Relaxed surfaces of Zn2BeO3 (Imm2)

Miller indices refer to the conventional cell with roughly a = 3.0 Å, b = 9.2 Å, c = 4.4 Å. A slab's termination, or an adsorbate's site, needn't be the most stable one. Unless it was free, the lattice is the bulk crystal's, which may come from another functional.

A (100) slab (7 Be, 21 O and 14 Zn atoms), relaxed in r2SCAN:
42
Lattice="4.3719 0 0 0 9.1037 0 0 0 22.8946" pbc="T T F"
O 0.824 1.306 6.94
O 0.824 7.798 6.94
Zn 0.163 3.017 7.112
Zn 0.163 6.087 7.112
O 1.196 4.552 7.166
Be 0.15 0 7.35
Zn 2.163 1.479 8.361
O 3.093 3.191 8.417
O 3.093 5.913 8.417
Zn 2.163 7.625 8.361
Be 2.172 4.552 8.473
O 3.452 0 8.551
O 0.936 1.351 9.939
Zn 4.361 3.075 9.949
Zn 4.361 6.029 9.949
O 0.936 7.752 9.939
Be 0.012 0 10.009
O 1.3 4.552 9.99
O 3.497 0 11.447
Zn 2.179 1.477 11.447
O 3.116 3.199 11.447
Be 2.186 4.552 11.447
O 3.116 5.904 11.447
Zn 2.179 7.627 11.447
Be 0.012 0 12.886
Zn 4.361 3.075 12.945
O 1.3 4.552 12.905
Zn 4.361 6.029 12.945
O 0.936 1.351 12.956
O 0.936 7.752 12.956
O 3.452 0 14.343
Be 2.172 4.552 14.422
Zn 2.163 1.479 14.534
O 3.093 3.191 14.477
O 3.093 5.913 14.477
Zn 2.163 7.625 14.534
Be 0.15 0 15.545
O 1.196 4.552 15.729
Zn 0.163 3.017 15.782
Zn 0.163 6.087 15.782
O 0.824 1.306 15.955
O 0.824 7.798 15.955

A (132) slab (7 Be, 21 O and 14 Zn atoms), relaxed in r2SCAN with the first 18 atoms held:
42
Lattice="5.2655 0 0 0.1229 7.3984 0 0 0 23.4367" pbc="T T F"
O 1.752 4.416 10.02
Zn 1.758 2.467 10.199
Zn 3.63 4.931 10.243
O 3.837 6.878 10.187
Be 5.383 7.391 10.23
O 5.209 1.727 10.368
O 0.906 6.839 11.544
O 2.868 1.902 11.712
Zn 0.912 4.889 11.724
Be 4.414 2.415 11.754
Zn 2.784 7.354 11.768
O 4.363 4.149 11.892
O 5.203 1.863 13.069
O 2.022 4.324 13.237
Zn 5.331 7.312 13.249
Zn 1.815 2.378 13.293
Be 3.568 4.838 13.279
O 3.517 6.572 13.417
O 3.645 6.829 6.937
O 0.362 1.954 7.146
Zn 5.198 0.151 7.266
Zn 3.423 5.026 7.305
O 1.718 4.282 7.403
Be 1.621 2.741 7.498
O 2.629 1.988 8.48
Zn 2.616 0.026 8.57
Zn 4.499 2.488 8.642
O 4.679 4.425 8.674
Be 0.95 4.99 8.682
O 0.928 6.705 8.837
O 4.366 4.31 14.61
Zn 4.344 2.382 14.794
Zn 0.956 4.786 14.832
O 1.167 6.723 14.822
Be 2.716 7.246 14.847
O 2.565 1.532 14.926
Be 1.632 2.329 15.979
Zn 5.083 0.047 16.154
Zn 3.324 4.921 16.153
O 3.494 6.75 16.203
O 0.222 1.839 16.276
O 1.875 3.808 16.276
